Relaxed structures: β-In0.25Ga1.75O3/β-Al0.5In0.25Ga1.25O3 on β-Al0.25In0.25Ga1.5O3(−201)

Each layer is strained to the substrate's lattice, and an alloy is one ordered cell. In a superlattice, the layers' middles were held while the interfaces relaxed.

A superlattice of the two layers (6 Al, 36 Ga, 6 In and 72 O atoms), relaxed in r2SCAN:
120
Lattice="14.9272 0 0 0 3.07 0 5.9386 0 28.2701" pbc="T T T"
O 13.211 0 0.944
O 3.19 0 1.044
O 10.922 1.535 0.952
O 5.851 1.535 1.143
O 8.432 0 1.25
O 0.764 1.535 1.233
Ga 14.853 0 1.795
Ga 7.54 1.535 1.769
Ga 11.114 1.535 2.805
Ga 3.404 0 2.908
O 10.265 0 3.37
O 2.547 1.535 3.471
O 7.409 1.535 3.629
O 15.129 0 3.659
O 12.742 1.535 3.653
O 5.047 0 3.751
In 8.552 0 4.662
Ga 13.411 0 4.658
Al 1.144 1.535 4.661
Al 5.709 1.535 4.669
O 1.791 0 5.632
O 14.421 1.535 5.64
O 6.632 0 5.714
O 9.324 1.535 5.827
O 11.915 0 5.932
O 4.302 1.535 5.885
Ga 11.019 1.535 6.445
Ga 3.453 0 6.451
Ga 14.606 1.535 7.491
Ga 6.885 0 7.576
O 13.752 0 8.046
O 6.036 1.535 8.148
O 3.696 0 8.323
O 10.893 1.535 8.304
O 16.231 1.535 8.334
O 8.531 0 8.42
Ga 1.976 0 9.328
In 12.046 0 9.333
Al 4.63 1.535 9.334
Al 9.194 1.535 9.339
O 5.278 0 10.299
O 2.978 1.535 10.313
O 10.127 0 10.379
O 12.808 1.535 10.512
O 15.394 0 10.603
O 7.793 1.535 10.563
Ga 6.936 0 11.12
Ga 14.507 1.535 11.136
Ga 10.416 0 12.234
Ga 3.151 1.535 12.168
O 17.221 0 12.718
O 9.578 1.535 12.803
O 7.138 0 12.992
O 4.767 1.535 13.017
O 14.392 1.535 12.997
O 12.041 0 13.113
Ga 5.427 0 14.021
In 15.541 0 14.035
Ga 8.117 1.535 14.03
Al 12.693 1.535 14.033
O 6.394 1.535 15.03
O 8.772 0 15.069
O 13.612 0 15.079
O 16.294 1.535 15.216
O 3.933 0 15.287
O 11.293 1.535 15.268
Ga 10.448 0 15.847
Ga 17.995 1.535 15.838
Ga 13.859 0 16.935
Ga 6.628 1.535 16.878
O 5.782 0 17.436
O 13.035 1.535 17.526
O 10.611 0 17.72
O 8.237 1.535 17.745
O 17.939 1.535 17.694
O 15.501 0 17.776
Ga 8.887 0 18.747
In 4.117 0 18.76
Ga 11.576 1.535 18.764
Ga 16.168 1.535 18.761
O 12.218 0 19.806
O 17.125 0 19.832
O 9.852 1.535 19.764
O 7.405 0 20.027
O 4.848 1.535 19.956
O 14.711 1.535 20.041
Ga 13.877 0 20.615
Ga 6.544 1.535 20.584
Ga 10.091 1.535 21.614
Ga 17.333 0 21.69
O 9.249 0 22.181
O 16.501 1.535 22.271
O 6.483 1.535 22.442
O 14.072 0 22.481
O 18.972 0 22.531
O 11.703 1.535 22.487
In 7.578 0 23.512
Ga 12.35 0 23.5
Ga 15.045 1.535 23.515
Ga 19.638 1.535 23.514
O 13.321 1.535 24.514
O 5.657 0 24.592
O 15.685 0 24.563
O 8.319 1.535 24.695
O 10.879 0 24.778
O 18.174 1.535 24.786
Ga 10.01 1.535 25.317
Ga 17.348 0 25.369
Ga 13.573 1.535 26.36
Ga 5.829 0 26.458
O 12.734 0 26.933
O 19.912 1.535 27.041
O 17.583 0 27.234
O 9.938 1.535 27.172
O 15.192 1.535 27.23
O 7.488 0 27.262
In 11.039 0 28.233
Ga 15.853 0 28.231
Ga 8.167 1.535 28.242
Al 18.511 1.535 28.243
